Relaxed structures: R-3 MgPSe3(0001) on Fm-3m Cs2TeBr6(111)

4 cells of MgPSe3(0001) on 3 of Cs2TeBr6(111), with [1-210] along [1-21]; the film is strained by +4.2% and +4.2% in the plane and −2.3% along its normal. The learned potential PET-MAD placed the film on the substrate, for up to three pairs of terminations. DFT then relaxed up to 6 Å on each side of the interface, with the rest of the substrate held and the rest of the film rigid, and the same atoms of each slab alone.

The interface (54 Br, 18 Cs, 24 Mg, 24 P, 72 Se and 9 Te atoms), relaxed in r2SCAN+rVV10:
201
Lattice="0 13.3229 0 -11.5379 -6.6614 0 0 0 50.4" pbc="T T F"
Br -9.627 -3.321 7.477
Br -5.759 -3.32 7.476
Br -3.848 -0.008 7.467
Br -9.605 3.342 7.476
Br -5.781 3.341 7.477
Br -1.913 3.342 7.476
Br -7.694 6.653 7.467
Br -0.002 6.653 7.467
Br -1.935 10.002 7.477
Cs -7.687 0.001 7.625
Cs -11.533 6.663 7.625
Cs -3.841 6.663 7.625
Te -7.691 -4.44 9.004
Te -11.536 2.221 9.004
Te -3.845 2.221 9.004
Br -9.598 -5.542 10.612
Br -7.691 -2.245 10.612
Br -9.634 1.124 10.609
Br -5.753 1.119 10.612
Br -1.942 1.124 10.609
Br -3.845 4.417 10.612
Br -5.788 7.785 10.609
Br -1.907 7.78 10.612
Br 0.001 11.078 10.612
Cs -11.534 -2.218 10.652
Cs -3.842 -2.218 10.652
Cs -7.688 4.444 10.652
Cs -7.692 -4.441 13.788
Br -9.618 -1.112 13.79
Br -5.766 -1.112 13.79
Br -1.926 -1.112 13.79
Br -7.692 2.224 13.79
Cs -3.846 2.22 13.788
Br 0 2.224 13.79
Br -9.612 5.549 13.79
Br -5.772 5.549 13.79
Br -1.92 5.549 13.79
Br -3.846 8.886 13.79
Cs 0 8.882 13.788
Te -3.846 -2.22 15.358
Te -7.692 4.441 15.358
Te 0 4.441 15.358
Br -9.618 -3.329 16.925
Br -5.766 -3.329 16.925
Cs -7.692 0 16.928
Br -3.846 -0.004 16.925
Cs 0 0 16.928
Br -9.612 3.333 16.925
Br -5.772 3.333 16.925
Br -1.92 3.333 16.925
Br -7.692 6.658 16.925
Cs -3.846 6.661 16.928
Br 0 6.658 16.925
Br -1.926 9.994 16.925
Br -9.649 -5.53 20.087
Br -7.716 -2.184 20.092
Cs -3.86 -2.199 20.066
Br -9.616 1.132 20.084
Br -5.794 1.116 20.088
Br -1.933 1.117 20.083
Cs -7.707 4.46 20.066
Br -3.863 4.482 20.083
Cs -0.011 4.46 20.064
Br -5.771 7.785 20.078
Br -1.955 7.783 20.081
Br -0.008 11.14 20.09
Te -7.712 0.026 21.694
Te -0.021 0.027 21.692
Te -3.866 6.688 21.684
Cs -7.705 -4.418 23.07
Cs -3.869 2.261 23.065
Cs -0.032 8.907 23.067
Br -9.67 -1.074 23.216
Br -5.781 -1.109 23.223
Br -1.957 -1.109 23.216
Br -7.696 2.273 23.214
Br -0.044 2.276 23.208
Br -9.605 5.588 23.219
Br -5.819 5.567 23.204
Br -1.919 5.565 23.21
Br -3.868 8.942 23.199
Se -9.646 -5.41 26.445
Se -11.502 -2.197 26.448
Se -7.79 -2.231 26.444
Se -2.045 1.139 26.445
Se -5.725 1.156 26.443
Se -9.691 1.253 26.447
Se -11.517 4.449 26.443
Se -3.898 -2.076 26.454
Se -7.806 4.449 26.451
Se -3.9 4.571 26.491
Se -5.745 7.803 26.49
Se -2.025 7.785 26.491
P -9.656 -3.273 27.028
P -3.891 0.061 27.028
P -9.662 3.391 27.029
P -3.891 6.719 27.024
Mg -7.735 0.06 28.082
Mg -0.044 0.06 28.114
Mg -1.959 3.397 28.131
Mg -7.736 6.714 28.132
Mg -1.974 10.056 28.132
Mg -5.806 -3.267 28.16
Mg -5.822 3.396 28.16
Mg -0.046 6.712 28.159
P -9.654 -3.275 29.236
P -3.889 0.068 29.236
P -9.666 3.387 29.237
P -3.892 6.722 29.239
Se -7.816 -4.355 29.82
Se -11.516 -4.335 29.803
Se -9.629 -1.132 29.8
Se -5.757 -0.981 29.802
Se -2.04 -1.013 29.803
Se -3.872 2.202 29.816
Se -11.523 2.336 29.819
Se -7.823 2.295 29.803
Se -9.654 5.529 29.801
Se -2.05 5.639 29.822
Se -5.752 5.67 29.822
Se -3.873 8.859 29.821
Se -9.713 -5.547 33.072
Se -7.657 -2.176 33.073
Se -3.944 -2.216 33.072
Se -9.713 1.114 33.072
Se -1.888 1.155 33.073
Se -5.841 1.25 33.071
Se -3.944 4.445 33.072
Se -7.657 4.485 33.073
Se -0.072 4.581 33.071
Se -1.888 7.816 33.073
Se -5.841 7.912 33.071
Se -0.072 11.242 33.071
P -5.812 -3.268 33.638
P -0.043 0.063 33.638
P -5.812 3.393 33.638
P -0.043 6.724 33.638
Mg -9.662 -3.268 34.717
Mg -3.893 0.063 34.717
Mg -9.662 3.393 34.717
Mg -3.893 6.724 34.717
Mg -7.736 0.06 34.765
Mg -1.967 3.391 34.765
Mg -7.736 6.722 34.765
Mg -1.967 10.052 34.765
P -5.815 -3.268 35.844
P -0.046 0.063 35.844
P -5.815 3.394 35.844
P -0.046 6.724 35.844
Se -7.681 -4.317 36.41
Se -5.79 -1.126 36.411
Se -9.741 -1.029 36.412
Se -1.913 -0.986 36.41
Se -0.021 2.205 36.411
Se -7.681 2.345 36.41
Se -3.972 2.302 36.412
Se -5.79 5.536 36.411
Se -9.741 5.632 36.412
Se -1.913 5.675 36.41
Se -0.021 8.867 36.411
Se -3.972 8.963 36.412
Se -9.587 -5.505 39.638
Se -3.818 -2.174 39.638
Se -7.76 -2.07 39.632
Se -5.879 1.128 39.633
Se -9.587 1.157 39.638
Se -1.991 1.261 39.632
Se -3.818 4.487 39.638
Se -0.11 4.458 39.633
Se -7.76 4.591 39.632
Se -5.879 7.789 39.633
Se -1.991 7.922 39.632
Se -0.11 11.12 39.633
P -7.74 0.07 40.203
P -1.971 3.401 40.203
P -7.74 6.732 40.203
P -1.971 10.062 40.203
Mg -9.664 -3.258 41.315
Mg -5.819 -3.26 41.285
Mg -3.895 0.072 41.315
Mg -0.05 0.071 41.285
Mg -9.664 3.403 41.315
Mg -5.819 3.402 41.285
Mg -3.895 6.734 41.315
Mg -0.05 6.733 41.285
P -7.737 0.069 42.407
P -1.968 3.4 42.407
P -7.737 6.73 42.407
P -1.968 10.061 42.407
Se -7.729 -4.451 42.968
Se -1.96 -1.12 42.968
Se -9.6 -0.989 42.97
Se -5.887 -1.01 42.972
Se -7.729 2.211 42.968
Se -3.831 2.341 42.97
Se -0.118 2.32 42.972
Se -1.96 5.541 42.968
Se -9.6 5.672 42.97
Se -5.887 5.651 42.972
Se -3.831 9.003 42.97
Se -0.118 8.982 42.972

The strained slab of R-3 MgPSe3(0001) alone (24 Mg, 24 P and 72 Se atoms), relaxed in r2SCAN+rVV10:
120
Lattice="0 13.3229 0 -11.5379 -6.6614 0 0 0 30.24" pbc="T T F"
Se -9.674 -5.396 6.893
Se -11.522 -2.18 6.892
Se -7.813 -2.188 6.894
Se -3.905 -2.066 6.893
Se -2.043 1.143 6.894
Se -5.753 1.151 6.892
Se -9.674 1.265 6.893
Se -11.522 4.482 6.892
Se -7.813 4.473 6.894
Se -3.905 4.596 6.893
Se -5.753 7.812 6.892
Se -2.043 7.804 6.894
P -9.671 -3.255 7.458
P -3.902 0.076 7.458
P -9.671 3.407 7.458
P -3.902 6.737 7.458
Mg -5.822 -3.253 8.573
Mg -7.745 0.079 8.556
Mg -0.053 0.077 8.573
Mg -5.822 3.408 8.573
Mg -1.976 3.41 8.556
Mg -7.745 6.74 8.556
Mg -0.053 6.739 8.573
Mg -1.976 10.071 8.556
P -9.668 -3.252 9.664
P -3.899 0.078 9.664
P -9.668 3.409 9.664
P -3.899 6.74 9.664
Se -11.531 -4.31 10.232
Se -7.821 -4.334 10.232
Se -9.652 -1.11 10.229
Se -5.762 -0.979 10.232
Se -2.052 -1.004 10.232
Se -3.883 2.221 10.229
Se -7.821 2.327 10.232
Se -11.531 2.352 10.232
Se -9.652 5.552 10.229
Se -5.762 5.682 10.232
Se -2.052 5.658 10.232
Se -3.883 8.882 10.229
Se -9.717 -5.538 13.448
Se -7.661 -2.167 13.449
Se -3.948 -2.207 13.448
Se -9.717 1.124 13.448
Se -1.892 1.164 13.449
Se -5.845 1.26 13.447
Se -7.661 4.495 13.449
Se -3.948 4.454 13.448
Se -0.076 4.59 13.447
Se -1.892 7.825 13.449
Se -5.845 7.921 13.447
Se -0.076 11.252 13.447
P -5.816 -3.259 14.014
P -0.047 0.072 14.014
P -5.816 3.403 14.014
P -0.047 6.733 14.014
Mg -9.666 -3.258 15.093
Mg -7.74 0.07 15.141
Mg -3.897 0.072 15.093
Mg -9.666 3.403 15.093
Mg -1.972 3.4 15.141
Mg -7.74 6.731 15.141
Mg -3.897 6.734 15.093
Mg -1.972 10.062 15.141
P -5.819 -3.258 16.22
P -0.05 0.072 16.22
P -5.819 3.403 16.22
P -0.05 6.734 16.22
Se -7.686 -4.308 16.787
Se -5.795 -1.116 16.787
Se -9.745 -1.02 16.788
Se -1.917 -0.977 16.787
Se -0.026 2.215 16.787
Se -3.976 2.311 16.788
Se -7.686 2.354 16.787
Se -5.795 5.545 16.787
Se -9.745 5.642 16.788
Se -1.917 5.685 16.787
Se -0.026 8.876 16.787
Se -3.976 8.972 16.788
Se -9.591 -5.495 20.014
Se -3.822 -2.165 20.014
Se -7.764 -2.061 20.008
Se -5.883 1.137 20.009
Se -9.591 1.166 20.014
Se -1.995 1.27 20.008
Se -3.822 4.497 20.014
Se -0.114 4.468 20.009
Se -7.764 4.601 20.008
Se -5.883 7.798 20.009
Se -1.995 7.931 20.008
Se -0.114 11.129 20.009
P -7.744 0.08 20.579
P -1.975 3.41 20.579
P -7.744 6.741 20.579
P -1.975 10.072 20.579
Mg -5.823 -3.25 21.661
Mg -9.668 -3.249 21.691
Mg -3.899 0.082 21.691
Mg -0.054 0.081 21.661
Mg -9.668 3.412 21.691
Mg -5.823 3.411 21.661
Mg -3.899 6.743 21.691
Mg -0.054 6.742 21.661
P -7.741 0.078 22.783
P -1.972 3.409 22.783
P -7.741 6.74 22.783
P -1.972 10.07 22.783
Se -7.733 -4.441 23.345
Se -1.964 -1.111 23.345
Se -9.604 -0.98 23.346
Se -5.891 -1.001 23.348
Se -7.733 2.22 23.345
Se -0.122 2.33 23.348
Se -3.835 2.351 23.346
Se -1.964 5.551 23.345
Se -9.604 5.682 23.346
Se -5.891 5.661 23.348
Se -3.835 9.012 23.346
Se -0.122 8.991 23.348
